Relaxed surfaces of NiPdCuO4 (P4122)

Miller indices refer to the conventional cell with roughly a = 5.9 Å, c = 8.5 Å. A slab's termination, or an adsorbate's site, needn't be the most stable one. Unless it was free, the lattice is the bulk crystal's, which may come from another functional.

A (110) slab (12 Cu, 12 Ni, 48 O and 12 Pd atoms, net moment 12 μB), relaxed in r2SCAN with the first 28 atoms held:
84
Lattice="8.3973 0 0 0 8.312 0 0 0 25.9185" pbc="T T F"
O 3.026 0.064 11.339
O 5.371 6.17 11.339
Ni 1.015 0 11.396
O 1.109 1.966 11.352
O 7.289 4.268 11.352
Ni 7.382 6.234 11.396
Pd 3.12 2.078 11.46
Pd 5.278 4.156 11.46
O 0.971 6.346 11.49
O 7.426 8.2 11.49
O 5.156 2.142 11.554
O 3.241 4.092 11.554
Cu 0 3.117 12.455
Cu 4.199 7.273 12.506
O 7.44 6.298 13.407
O 0.958 8.248 13.407
Pd 7.318 0 13.501
O 3.228 2.19 13.471
O 5.17 4.044 13.471
Pd 1.079 6.234 13.501
O 5.307 0.112 13.609
O 7.225 2.014 13.622
Ni 5.214 2.078 13.565
O 1.173 4.22 13.622
Ni 3.183 4.156 13.565
O 3.09 6.122 13.609
Cu 2.125 1.039 14.58
Cu 6.272 5.195 14.58
O 7.088 0.047 7.275
O 5.31 1.836 7.26
O 3.087 4.398 7.26
O 1.309 6.187 7.275
Ni 3.172 6.256 7.346
O 5.06 6.406 7.345
O 3.337 8.14 7.345
Ni 5.225 8.29 7.346
Pd 7.297 2.028 7.394
Pd 1.101 4.206 7.394
O 0.909 2.199 7.583
O 7.488 4.035 7.583
Cu 4.199 3.117 8.037
Cu 0 7.273 8.079
Pd 3.117 0.011 9.321
Pd 5.281 6.223 9.321
O 1.103 0.141 9.37
O 2.995 2.03 9.401
Ni 1.01 2.087 9.432
Ni 7.387 4.147 9.432
O 5.402 4.204 9.401
O 7.295 6.093 9.37
O 3.257 6.322 9.353
O 5.141 8.224 9.353
O 7.483 2.225 9.546
O 0.915 4.009 9.546
Cu 6.316 1.047 10.449
Cu 2.082 5.187 10.449
O 7.207 0.047 15.561
O 5.3 1.943 15.601
Pd 7.322 2.074 15.636
Pd 1.075 4.16 15.636
O 3.098 4.291 15.601
O 1.191 6.187 15.561
Ni 3.198 6.258 15.597
O 5.134 6.365 15.58
O 3.263 8.181 15.58
Ni 5.199 8.288 15.597
O 0.95 2.156 15.669
O 7.447 4.078 15.669
Cu 4.199 3.117 16.856
Cu 0 7.273 16.909
Ni 1.061 2.066 17.681
O 7.55 2.259 17.709
O 0.848 3.975 17.709
Ni 7.336 4.168 17.681
O 3.307 6.379 17.682
O 5.091 8.167 17.682
Pd 3.079 0.074 17.761
O 1.097 0.223 17.798
O 2.909 2.052 17.769
O 5.488 4.182 17.769
O 7.301 6.01 17.798
Pd 5.319 6.16 17.761
Cu 6.324 1.04 18.105
Cu 2.074 5.194 18.105

A (211) slab (20 Cu, 20 Ni, 80 O and 20 Pd atoms, net moment 16 μB), relaxed in r2SCAN with the first 48 atoms held:
140
Lattice="10.215 0 0 -3.3119 11.3418 0 0 0 27.0042" pbc="T T F"
Ni 1.691 4.437 11.728
Pd 0.035 10.06 11.651
O 4.274 0.45 12.199
O 1.762 9.178 12.216
O 3.347 3.512 12.255
O 8.63 3.467 12.292
O 2.637 6.101 12.276
O 6.981 9.057 12.299
O 7.761 6.223 12.43
O 9.356 0.579 12.477
Cu 5.136 8.541 12.611
Cu 6.77 2.864 12.658
Ni -0.835 5.222 12.93
Ni -1.691 7.998 12.909
Pd 2.613 10.888 12.933
Pd -0.035 2.375 12.986
Ni 4.216 5.154 12.972
Pd -2.543 10.83 12.969
Cu 3.375 1.86 13.275
Cu 1.698 7.487 13.259
O -0.893 9.767 13.444
O 0.745 4.173 13.46
O 1.516 1.261 13.647
O 5.836 4.256 13.638
O 5.071 6.846 13.649
O -0.148 6.975 13.579
O 6.798 1.208 13.671
O 4.24 9.956 13.684
Pd 6.798 5.944 14.18
Ni 8.454 0.32 14.257
O 8.526 5.062 14.745
O 7.726 7.676 14.729
O 9.4 1.985 14.805
O 3.53 4.941 14.829
O 1.866 10.692 14.821
O 6.799 10.738 14.784
O 4.309 2.106 14.959
O 2.593 7.805 15.006
Cu 1.684 4.425 15.141
Cu 0.007 10.089 15.188
Ni 5.073 3.882 15.439
Ni 0.765 1.038 15.501
Ni 5.929 1.105 15.46
Pd 4.22 6.714 15.498
Pd -0.839 6.771 15.463
Pd 3.417 9.6 15.516
Cu 8.461 3.37 15.789
Cu 6.826 9.086 15.804
O 2.114 6.109 7.139
O 1.268 9.002 7.154
O 8.745 0.524 7.28
O 7.145 5.89 7.259
O 7.897 3.189 7.462
O 6.087 8.838 7.627
Pd 2.674 7.837 7.718
Ni 9.408 2.13 7.927
Ni 8.547 4.904 7.94
Pd 7.734 7.674 7.947
Pd 6.906 10.689 7.931
Ni 4.304 2.052 7.992
Cu 5.453 5.608 7.972
Cu 3.866 11.153 7.994
O 0.75 1.188 8.267
Cu 1.419 4.966 8.301
O -0.901 6.532 8.38
Cu 0.063 9.487 8.358
O 5.912 1.163 8.465
O 5.07 3.771 8.504
O -0.14 3.87 8.527
O 4.285 6.912 8.641
O 3.577 9.442 8.641
O -1.8 9.48 8.684
Pd 6.816 2.857 9.115
Ni 5.186 8.553 9.249
O 3.437 1.832 9.65
O 8.501 1.959 9.759
O 7.705 4.555 9.76
O 2.526 4.744 9.925
O 1.835 7.636 9.907
O 6.742 7.623 9.88
O 6.06 10.134 9.918
O 0.946 10.309 9.877
Cu 1.556 1.248 9.996
Cu 0.015 6.967 10.03
Ni 5.04 0.761 10.333
Pd 4.164 3.601 10.392
Pd -0.838 3.663 10.434
Ni 2.611 9.331 10.398
Pd 3.399 6.512 10.45
Ni -2.552 9.264 10.477
Cu 8.449 0.238 10.77
Cu 6.77 5.963 10.803
O 5.814 2.543 10.866
O 4.249 8.28 10.903
O 3.283 11.035 11.026
O 0.029 5.331 11.139
O 4.932 5.347 11.081
O -0.939 8.388 11.082
O -1.686 10.986 11.125
O 0.78 2.712 11.151
O 7.509 0.029 16.032
O 6.622 2.841 16.004
O 5.847 5.642 16.022
O 2.392 0.16 16.104
O 1.643 2.699 16.132
O 0.122 8.425 16.105
O 4.964 8.48 16.11
O 0.792 5.855 16.186
Pd 3.352 1.803 16.703
Ni 1.68 7.547 16.76
O 5.054 0.858 17.244
O 4.319 3.481 17.301
O 3.299 6.685 17.34
O 0.132 0.742 17.405
O -0.813 3.708 17.431
O -1.583 6.815 17.428
O 2.74 9.22 17.374
O -2.135 9.494 17.365
Cu 8.462 0.118 17.918
Cu 3.165 4.863 17.867
Ni -0.69 8.461 17.929
Pd 0.769 2.597 18.009
Pd -0.075 5.497 18.05
Cu 6.252 5.597 17.984
Ni 4.223 8.207 18.02
Cu 1.495 10.471 17.977
Ni -1.597 11.145 17.964
Pd 6.016 2.492 18.052
Pd 6.853 8.309 18.293
O 2.382 1.48 18.445
O 0.73 7.339 18.411
O 1.495 4.379 18.531
O 5.333 9.64 18.536
O -0.179 10.13 18.625
O 7.694 1.668 18.697
O 6.871 4.079 18.771
O 5.449 7.059 18.788
Ni 8.532 3.343 19.193
O -1.058 5 19.641
O -0.195 2.454 19.66

A (101) slab (12 Cu, 12 Ni, 48 O and 12 Pd atoms, net moment 12 μB), relaxed in r2SCAN with the first 32 atoms held:
84
Lattice="5.9378 0 0 0 10.215 0 0 0 28.7748" pbc="T T F"
Cu 1.466 1.628 11.383
Pd 1.443 5.038 11.972
Ni 4.502 10.145 11.972
Cu 4.472 3.319 12.59
Cu 1.466 8.448 12.561
O 4.467 1.473 13.194
O 2.817 4.214 13.234
O 3.121 9.347 13.199
O 5.84 9.382 13.233
O 1.47 1.656 13.324
O 0.097 4.258 13.256
O 1.463 6.588 13.266
O 4.475 6.692 13.34
Ni 0 0.787 14.348
Pd 2.969 0.782 14.353
Ni 1.436 3.312 14.387
Ni 0 5.837 14.427
Pd 2.969 5.841 14.421
Pd 4.495 8.419 14.387
O 4.475 10.147 15.434
O 1.463 0.036 15.509
O 0.097 2.366 15.519
O 2.817 2.41 15.541
O 1.47 4.968 15.451
O 5.84 7.457 15.542
O 4.467 5.151 15.581
O 3.121 7.492 15.576
Cu 4.472 3.305 16.184
Cu 1.466 8.391 16.214
Pd 1.443 1.586 16.803
Ni 4.502 6.694 16.803
Cu 1.466 4.996 17.392
Ni 4.484 3.419 7.285
Cu 1.471 1.567 8.268
O 3.079 2.573 8.313
O 5.817 2.579 8.303
O 4.4 4.988 8.315
Cu 4.452 6.894 8.456
O 2.758 7.568 8.543
O 1.444 5.189 8.586
O 0.151 7.63 8.585
O 1.414 9.984 8.557
O 4.506 10.077 8.595
Pd 4.489 1.627 9.537
Pd 2.935 4.253 9.514
Ni 5.929 4.268 9.504
Ni 1.439 6.775 9.577
Ni 0.029 9.258 9.578
Pd 2.947 9.252 9.584
O 4.467 3.383 10.55
O 1.432 8.391 10.617
O 3.137 0.715 10.747
O 5.841 0.696 10.702
O 1.472 3.488 10.686
O 0.142 5.905 10.7
O 2.795 5.899 10.694
O 4.539 8.63 10.741
Cu 4.464 6.79 11.384
Cu 4.441 10.086 17.402
O 3.139 5.899 18.039
O 4.484 8.238 18
O 2.781 0.743 18.078
O 0.053 0.851 18.071
O 1.391 3.129 18.115
O 5.859 5.933 18.06
O 4.513 3.203 18.19
O 1.481 8.41 18.19
Ni 5.91 2.381 19.23
Pd 4.51 4.949 19.225
Ni 0.046 7.538 19.195
Pd 3.018 7.559 19.199
Ni 1.453 10.08 19.23
Pd 2.955 2.402 19.251
O 1.379 1.557 20.167
O 4.546 6.707 20.184
O 4.505 1.668 20.25
O 5.871 3.923 20.283
O 3.075 4.068 20.317
O 0.16 9.129 20.305
Cu 1.441 4.949 20.403
O 1.561 6.788 20.375
O 2.894 9.195 20.384
Cu 4.533 10.078 20.467
Pd 1.483 8.384 21.762

A (112) slab (16 Cu, 16 Ni, 64 O and 16 Pd atoms, net moment 16 μB), relaxed in r2SCAN:
112
Lattice="8.3973 0 0 0 11.8154 0 0 0 26.365" pbc="T T F"
O 5.283 9.805 7.257
O 1.236 0.649 7.405
Pd 7.134 9.592 7.413
Ni 3.137 0.618 7.45
O 1.197 3.695 7.501
O 0.812 9.443 7.524
Cu 4.086 9.367 8.539
O 3.164 2.044 8.726
Pd 1.123 2.184 8.705
O 7.54 2.246 8.712
Ni 1.084 5.043 8.688
O 7.616 5.005 8.707
O 2.923 5.211 8.675
O 2.846 7.999 8.74
O 3.097 11.047 8.749
Ni 0.992 8.084 8.788
O 7.5 8.053 8.808
Pd 1.072 10.975 8.787
O 7.456 10.967 8.898
Cu 3.948 3.737 9.127
Cu 6.614 6.438 9.222
Cu 6.584 0.797 9.284
O 1.074 6.561 9.921
O 1.219 0.663 10.128
O 0.997 3.619 10.127
Pd 7.376 3.626 10.144
Pd 3.075 6.578 10.126
Ni 3.174 0.653 10.231
O 0.918 9.529 10.183
O 5.352 3.629 10.322
O 5.114 6.583 10.326
Ni 7.367 9.494 10.302
O 5.126 0.644 10.413
O 5.356 9.489 10.377
O 7.2 2.213 11.634
Cu 8.37 6.574 11.64
Cu 0.006 0.606 11.715
O 3.256 2.009 11.733
Ni 5.209 2.135 11.708
Cu 2.181 3.605 11.729
O 7.219 4.964 11.673
Ni 5.205 5.055 11.711
O 3.213 5.238 11.676
O 3.202 7.896 11.714
Pd 5.239 8.015 11.743
Cu 2.059 9.508 11.746
O 3.218 11.096 11.727
O 7.257 8.174 11.806
O 7.252 10.847 11.817
Pd 5.246 10.972 11.75
O 5.311 3.558 13.034
O 5.145 0.647 13.097
Ni 3.144 6.522 13.135
O 5.106 6.505 13.052
O 5.346 9.48 13.131
Pd 3.117 0.646 13.21
Pd 7.316 3.559 13.155
O 1.147 6.54 13.234
Ni 7.343 9.498 13.23
O 1.112 0.646 13.331
O 0.946 3.557 13.268
O 0.907 9.515 13.313
O 3.054 5.173 14.548
Cu 6.379 0.6 14.636
O 7.455 2.195 14.632
Cu 4.205 3.599 14.65
O 7.416 4.924 14.638
Pd 1.047 5.047 14.615
Cu 6.258 6.512 14.619
O 3.058 7.846 14.559
Pd 1.04 8.005 14.622
O 3.002 1.991 14.731
Ni 1.011 2.07 14.657
O 7.4 8.124 14.651
Cu 4.171 9.446 14.725
O 7.412 10.782 14.689
Ni 1.006 10.965 14.654
O 3.02 11.056 14.692
O 1.154 0.575 16.043
O 0.927 3.56 15.952
O 1.158 6.53 15.988
O 0.915 9.436 16.039
Ni 7.372 3.552 16.134
Ni 3.168 6.526 16.063
Pd 3.177 0.579 16.221
O 5.196 0.586 16.238
O 5.418 3.541 16.237
O 5.117 6.491 16.182
Pd 7.273 9.442 16.239
O 5.273 9.459 16.444
Cu 2.385 3.407 17.081
Cu 2.415 9.582 17.143
Cu 8.147 0.467 17.238
O 3.257 5.052 17.467
O 7.363 2.16 17.639
Pd 5.271 5.044 17.578
O 7.296 4.972 17.616
Ni 5.191 7.936 17.577
O 3.301 7.967 17.557
O 7.044 8.02 17.625
O 3.342 1.959 17.653
Pd 5.322 2.021 17.66
O 7.122 10.808 17.69
O 3.417 11.015 17.658
Ni 5.283 10.977 17.677
Cu 8.284 6.653 17.826
O 5.01 6.576 18.841
O 5.395 0.51 18.864
Ni 7.336 3.586 18.915
O 5.435 3.556 18.96
Pd 2.935 6.428 18.952
O 1.085 6.215 19.108

A (103) slab (20 Cu, 20 Ni, 80 O and 20 Pd atoms, net moment 18 μB), relaxed in r2SCAN with the first 48 atoms held:
140
Lattice="5.9378 0 0 0 19.6573 0 0 0 26.8929" pbc="T T F"
Pd 4.495 7.962 11.641
Ni 1.436 17.791 11.641
O 3.121 6.571 12.221
O 5.84 6.557 12.173
O 4.467 11.396 12.209
O 0.097 16.411 12.162
O 2.817 16.439 12.202
O 1.463 1.538 12.276
O 4.475 1.592 12.391
O 1.47 11.491 12.412
Cu 1.466 3.504 12.575
Cu 4.472 13.3 12.591
Ni 0 0.313 12.917
Pd 2.969 0.32 12.914
Ni 4.502 5.272 12.897
Ni 0 10.231 12.876
Pd 2.969 10.224 12.879
Pd 1.443 15.101 12.897
Cu 1.466 7.04 13.218
Cu 4.472 16.902 13.203
O 4.475 8.952 13.402
O 1.47 18.711 13.382
O 1.463 9.006 13.518
O 3.121 3.974 13.573
O 5.84 3.987 13.62
O 0.097 13.79 13.632
O 2.817 13.763 13.591
O 4.467 18.805 13.585
Pd 4.495 2.582 14.152
Ni 1.436 12.41 14.152
O 3.121 1.19 14.731
O 5.84 1.176 14.684
O 4.467 6.015 14.719
O 0.097 11.03 14.672
O 2.817 11.058 14.713
O 1.463 15.814 14.786
O 1.47 6.11 14.923
O 4.475 15.868 14.902
Cu 4.472 7.919 15.101
Cu 1.466 17.78 15.086
Ni 0 4.85 15.387
Pd 2.969 4.843 15.39
Pd 1.443 9.72 15.408
Ni 0 14.59 15.428
Pd 2.969 14.596 15.425
Ni 4.502 19.548 15.408
Cu 1.466 1.659 15.729
Cu 4.472 11.521 15.714
O 5.697 7.031 7.096
O 0.059 16.961 7.119
O 4.604 2.354 7.259
O 1.326 12.105 7.272
O 4.497 12.197 7.471
O 1.429 2.473 7.556
Pd 1.268 6.093 7.724
Pd 3.044 1.24 7.858
Pd 2.885 10.986 7.879
Ni 4.719 15.974 7.87
Ni 0.015 1.3 7.956
Cu 4.366 4.038 7.963
Ni 5.918 11.047 7.975
Cu 1.603 13.803 7.958
O 4.604 0.077 8.306
Cu 4.92 8.097 8.28
O 1.325 9.833 8.349
Cu 0.984 17.893 8.294
O 1.424 0.088 8.518
O 2.814 4.922 8.498
O 3.173 14.783 8.477
O 0.092 4.676 8.626
O 4.508 9.898 8.597
O 5.902 14.596 8.588
Pd 4.484 13.295 9.148
Ni 1.452 3.453 9.167
O 1.467 6.942 9.707
O 4.465 16.792 9.661
O 0.079 2.112 9.789
O 2.771 2.225 9.812
O 3.114 11.975 9.818
O 5.806 11.954 9.777
O 4.497 7.018 9.858
O 1.46 16.926 9.905
Cu 4.526 18.728 9.923
Cu 1.454 8.868 10.005
Pd 2.979 15.637 10.336
Pd 1.446 0.814 10.416
Ni 0.021 5.695 10.376
Pd 2.961 5.738 10.353
Ni 4.477 10.648 10.413
Ni 0 15.604 10.352
Cu 1.485 12.445 10.739
Cu 4.425 2.67 10.76
O 1.504 4.431 10.824
O 4.453 14.356 10.878
O 1.482 14.415 10.996
O 4.457 4.573 11.069
O 3.103 9.335 11.066
O 5.834 9.37 11.115
O 0.097 19.147 11.095
O 2.833 19.14 11.076
O 1.47 3.607 15.931
O 4.469 3.576 15.927
O 0.116 8.383 16.045
O 1.474 13.359 15.965
O 5.814 18.255 16.039
O 2.797 8.333 16.07
O 4.441 13.416 16.065
O 3.132 18.271 16.055
Ni 1.457 7.048 16.638
Pd 4.482 16.894 16.648
O 0.153 5.717 17.174
O 2.833 5.696 17.226
O 5.766 15.436 17.245
O 4.522 0.633 17.283
O 1.43 10.379 17.312
O 3.126 15.494 17.263
O 1.337 0.666 17.427
O 4.638 10.414 17.403
Cu 4.516 2.616 17.84
Cu 4.46 6.441 17.786
Cu 1.448 16.241 17.838
Ni 0.039 9.197 17.866
Pd 3.012 9.234 17.932
Cu 1.414 12.909 17.881
Ni 4.427 14.23 17.908
Pd 2.919 19.145 17.924
Ni 5.913 19.101 17.863
Pd 1.482 4.371 17.983
O 1.44 8.019 18.283
O 1.355 17.999 18.443
O 4.502 17.954 18.351
O 4.604 8.134 18.502
O 0.253 2.942 18.619
O 2.847 3.073 18.607
O 5.637 13.03 18.575
O 3.075 13.224 18.657
Ni 1.644 1.748 18.962
Pd 4.28 11.625 19.044
O 2.729 0.518 19.558
O 3.096 10.26 19.583

A (001) slab (8 Cu, 8 Ni, 32 O and 8 Pd atoms, net moment 8 μB), relaxed in r2SCAN with the first 25 atoms held:
56
Lattice="5.9378 0 0 0 5.9378 0 0 0 29.9771" pbc="T T F"
Ni 0 4.502 11.408
Pd 2.969 4.495 11.408
O 1.463 3.121 11.472
O 1.47 5.84 11.52
Cu 4.472 1.466 12.447
O 0.097 4.467 13.374
O 2.817 4.475 13.422
Ni 1.436 0 13.486
O 2.817 1.463 13.55
Pd 1.443 2.969 13.486
O 0.097 1.47 13.598
Cu 4.472 4.472 14.525
O 1.47 0.097 15.452
O 1.463 2.817 15.5
Ni 0 1.436 15.564
Pd 2.969 1.443 15.564
O 4.475 2.817 15.628
O 4.467 0.097 15.676
Cu 1.466 4.472 16.603
O 5.84 1.47 17.53
Ni 4.502 0 17.642
O 3.121 1.463 17.578
Pd 4.495 2.969 17.642
O 3.121 4.475 17.706
O 5.84 4.467 17.754
O 1.31 2.642 7.224
O 1.311 0.14 7.259
Pd 2.883 1.386 7.337
Ni 5.889 1.389 7.4
O 4.491 2.653 7.399
O 4.488 0.147 7.524
Cu 1.227 4.355 7.947
O 5.768 1.423 9.411
Pd 4.477 2.949 9.371
O 5.84 4.428 9.391
O 3.154 4.478 9.391
Ni 4.479 5.925 9.372
O 3.111 1.468 9.459
Cu 1.48 1.478 10.422
O 4.472 5.825 11.276
O 4.479 3.149 11.381
Cu 1.469 1.518 18.66
O 4.473 5.833 19.645
O 4.452 3.107 19.68
O 1.446 3.16 19.678
Ni 0.019 4.5 19.712
Pd 2.951 4.496 19.703
O 1.483 5.847 19.739
Cu 4.421 1.404 20.983
Ni 1.459 0.063 21.733
O 0.245 4.549 21.768
O 2.718 4.544 21.768
O 0.175 1.395 21.862
O 2.742 1.389 21.867
Pd 1.46 2.91 21.852
Cu 4.456 4.584 22.153

A (110) slab (12 Cu, 12 Ni, 48 O and 12 Pd atoms, net moment 12 μB), relaxed in r2SCAN:
84
Lattice="8.3973 0 0 0 8.312 0 0 0 26.876" pbc="T T F"
Cu 2.109 1.041 7.878
O 5.277 1.816 8.143
O 7.112 0.057 8.181
Pd 7.247 2.055 8.239
Pd 1.074 4.254 8.236
O 3.078 4.375 8.161
O 1.331 6.22 8.159
O 3.365 8.116 8.24
O 0.865 2.247 8.302
Ni 3.192 6.213 8.274
O 5.091 6.38 8.292
Ni 5.27 8.275 8.274
O 7.447 4.074 8.461
Cu 4.142 3.054 8.976
Cu 0.052 7.305 9.013
O 1.119 0.079 10.316
O 3.036 2.012 10.342
Ni 0.981 2.102 10.35
O 5.448 4.195 10.34
Ni 7.377 4.15 10.328
O 7.314 6.062 10.298
Pd 5.303 6.212 10.268
O 3.274 6.294 10.288
O 5.173 8.217 10.293
Pd 3.142 8.295 10.305
O 7.409 2.268 10.387
O 0.848 4.081 10.404
Cu 6.332 1.069 11.41
Cu 2.046 5.194 11.388
O 7.299 4.248 12.246
O 3.017 0.065 12.312
O 1.107 1.93 12.319
O 5.414 6.153 12.292
Ni 7.408 6.239 12.327
Ni 1.015 0.007 12.353
Pd 3.117 2.089 12.405
Pd 5.282 4.148 12.397
O 5.134 2.154 12.505
O 3.254 4.093 12.473
O 0.979 6.396 12.46
O 7.454 8.219 12.471
Cu 8.385 3.091 13.428
Cu 4.211 7.246 13.448
O 3.219 2.24 14.416
O 5.142 4.063 14.405
O 7.462 6.31 14.371
O 0.945 8.249 14.403
Ni 5.188 2.083 14.549
Ni 3.184 4.163 14.523
Pd 1.082 6.245 14.471
Pd 7.314 8.304 14.479
O 5.297 0.092 14.63
O 7.182 1.997 14.584
O 1.182 4.22 14.564
O 3.092 6.086 14.557
Cu 2.153 1.038 15.488
Cu 6.264 5.225 15.466
O 7.148 0.039 16.536
O 1.163 6.168 16.534
Ni 3.218 6.258 16.526
O 5.187 6.424 16.489
O 3.35 8.237 16.472
Ni 5.219 8.306 16.548
O 5.282 1.906 16.578
O 0.924 2.139 16.588
Pd 7.293 2.056 16.608
Pd 1.057 4.139 16.571
O 7.423 4.061 16.583
O 3.079 4.235 16.56
Cu 4.147 3.149 17.864
Cu 0.056 7.21 17.9
O 5.149 8.23 18.415
Pd 3.124 0.098 18.64
Ni 1.007 2.057 18.602
O 7.505 2.224 18.584
O 0.834 3.96 18.636
Ni 7.326 4.119 18.602
Pd 5.349 6.211 18.637
O 3.334 6.403 18.574
O 1.121 0.219 18.715
O 2.867 2.064 18.717
O 5.484 4.213 18.695
O 7.319 5.972 18.733
Cu 2.09 5.197 18.998

A (101) slab (12 Cu, 12 Ni, 48 O and 12 Pd atoms, net moment 8 μB), relaxed in r2SCAN with the first 31 atoms held:
84
Lattice="5.9378 0 0 0 10.215 0 0 0 28.1858" pbc="T T F"
Cu 1.466 1.628 11.383
Pd 1.443 5.038 11.972
Ni 4.502 10.145 11.972
Cu 4.472 3.319 12.59
Cu 1.466 8.448 12.561
O 4.467 1.473 13.194
O 2.817 4.214 13.234
O 3.121 9.347 13.199
O 5.84 9.382 13.233
O 1.47 1.656 13.324
O 0.097 4.258 13.256
O 1.463 6.588 13.266
O 4.475 6.692 13.34
Ni 0 0.787 14.348
Pd 2.969 0.782 14.353
Ni 1.436 3.312 14.387
Ni 0 5.837 14.427
Pd 2.969 5.841 14.421
Pd 4.495 8.419 14.387
O 4.475 10.147 15.434
O 1.463 0.036 15.509
O 0.097 2.366 15.519
O 2.817 2.41 15.541
O 1.47 4.968 15.451
O 5.84 7.457 15.542
O 4.467 5.151 15.581
O 3.121 7.492 15.576
Cu 4.472 3.305 16.184
Cu 1.466 8.391 16.214
Pd 1.443 1.586 16.803
Ni 4.502 6.694 16.803
Pd 1.416 8.451 6.97
Ni 4.488 3.419 7.28
Cu 1.471 1.625 8.145
Cu 4.468 6.853 8.219
O 3.085 2.582 8.284
O 5.816 2.582 8.286
O 4.389 4.984 8.291
O 2.782 7.596 8.44
O 0.105 7.706 8.435
O 1.48 10.019 8.412
O 1.451 5.164 8.567
O 4.477 10.104 8.551
Pd 4.482 1.634 9.525
Pd 2.937 4.248 9.514
Ni 5.931 4.263 9.507
Ni 1.437 6.757 9.564
Pd 2.963 9.271 9.575
Ni 5.936 9.292 9.566
O 4.471 3.379 10.548
O 1.438 8.402 10.592
O 3.114 0.722 10.718
O 5.834 0.709 10.695
O 1.479 3.482 10.688
O 2.845 5.849 10.732
O 0.132 5.892 10.702
O 4.465 8.608 10.753
Cu 4.475 6.776 11.385
Cu 1.482 5.016 17.388
Cu 4.453 10.064 17.393
O 3.148 5.92 18.026
O 4.544 8.223 18.03
O 2.777 0.725 18.079
O 0.111 0.786 18.106
O 1.389 3.127 18.115
O 5.86 5.952 18.074
O 4.509 3.195 18.189
O 1.463 8.475 18.153
Pd 2.952 2.394 19.248
Ni 5.908 2.365 19.236
Pd 4.495 4.959 19.222
Ni 0.049 7.573 19.194
Pd 2.973 7.593 19.185
Ni 1.438 10.076 19.2
O 1.392 1.501 20.148
O 4.5 1.623 20.226
O 4.504 6.724 20.161
O 1.472 6.843 20.222
O 0.156 9.195 20.181
O 2.769 9.288 20.227
O 5.862 3.91 20.27
O 3.033 4.088 20.282
Cu 1.397 5.017 20.303
Cu 4.463 9.982 20.268

A (102) slab (16 Cu, 16 Ni, 64 O and 16 Pd atoms, net moment 14 μB), relaxed in r2SCAN with the first 48 atoms held:
112
Lattice="5.9378 0 0 0 14.4955 0 0 0 27.9204" pbc="T T F"
O 0.097 3.497 11.307
O 2.817 3.531 11.342
Ni 0 7.134 11.435
Pd 2.969 7.14 11.43
O 3.121 10.852 11.446
O 5.84 10.874 11.49
O 1.47 5.973 12.11
Cu 4.472 4.161 12.247
O 4.467 13.061 12.222
Cu 4.472 0.507 12.268
Pd 1.443 2.334 12.258
O 4.467 6.102 12.294
Pd 4.495 9.582 12.258
O 1.47 13.19 12.405
O 5.84 8.29 13.025
O 3.121 8.311 13.069
Ni 0 12.029 13.081
Pd 2.969 12.024 13.085
O 2.817 1.136 13.174
O 0.097 1.171 13.209
O 4.475 10.861 13.821
Cu 1.466 5.352 13.95
O 1.463 10.934 13.925
O 1.463 3.364 13.995
Ni 4.502 7.149 13.96
Cu 1.466 8.946 13.971
Ni 1.436 14.397 13.96
O 4.475 3.437 14.1
O 0.097 13.128 14.712
O 2.817 13.162 14.747
Ni 0 2.269 14.839
Pd 2.969 2.275 14.835
O 3.121 5.988 14.851
O 5.84 6.009 14.895
O 1.47 1.109 15.515
O 4.467 8.197 15.627
O 4.467 1.237 15.699
Pd 4.495 4.717 15.663
Cu 4.472 10.138 15.673
Pd 1.443 11.965 15.663
Cu 4.472 13.792 15.652
O 1.47 8.325 15.81
O 5.84 3.425 16.43
O 3.121 3.446 16.474
Ni 0 7.165 16.486
Pd 2.969 7.159 16.49
O 0.097 10.801 16.614
O 2.817 10.767 16.579
O 1.326 12.847 7.222
Ni 4.542 2.286 7.297
O 4.507 13.004 7.408
Cu 1.547 0.142 7.588
O 3.083 1.209 7.976
O 5.884 1.168 8.006
O 0.081 8.402 8.017
O 2.834 8.436 8.049
Pd 2.899 11.896 8.053
Ni 5.917 11.955 8.128
O 4.392 3.497 8.735
Cu 4.437 8.776 8.726
Pd 1.454 7.308 8.781
O 1.342 10.913 8.79
O 4.51 10.966 8.947
Pd 4.493 14.4 8.855
O 1.422 3.546 9.077
Cu 4.481 5.318 9.271
Ni 0.002 2.402 9.662
Pd 2.939 2.41 9.662
O 5.828 13.206 9.717
O 2.787 6.003 9.754
O 0.136 6.074 9.788
O 3.151 13.228 9.771
O 4.496 1.276 10.358
O 1.494 1.301 10.532
Ni 1.432 4.777 10.543
Cu 1.454 10.173 10.504
Ni 4.498 12.013 10.577
Cu 1.501 13.827 10.591
O 1.466 8.269 10.713
O 4.467 8.3 10.694
O 1.47 6.046 17.248
O 4.471 6.003 17.242
Cu 1.514 0.474 17.337
Cu 1.482 4.124 17.284
Ni 4.496 2.281 17.359
Ni 1.456 9.55 17.362
O 1.43 12.967 17.416
O 4.566 13.012 17.511
O 3.171 1.03 18.088
O 0.164 8.286 18.107
O 2.831 8.33 18.148
O 5.838 1.117 18.197
Ni 0.03 11.925 18.242
Pd 3.001 11.91 18.245
Cu 4.501 9.111 18.555
O 1.429 10.815 18.824
O 4.56 10.901 18.964
Pd 4.517 14.344 19.036
O 4.462 3.322 19.063
Pd 1.497 7.146 19.149
O 1.309 3.365 19.178
Cu 4.496 5.467 19.214
O 0.045 13.152 19.71
Ni 5.853 2.272 19.843
O 3.099 13.126 19.804
Pd 2.872 2.334 19.93
O 0.183 5.92 20.009
O 2.86 5.944 19.987
Cu 1.588 14.139 20.165
Ni 1.561 4.714 20.371
O 4.473 1.209 20.515
O 1.264 1.379 20.737
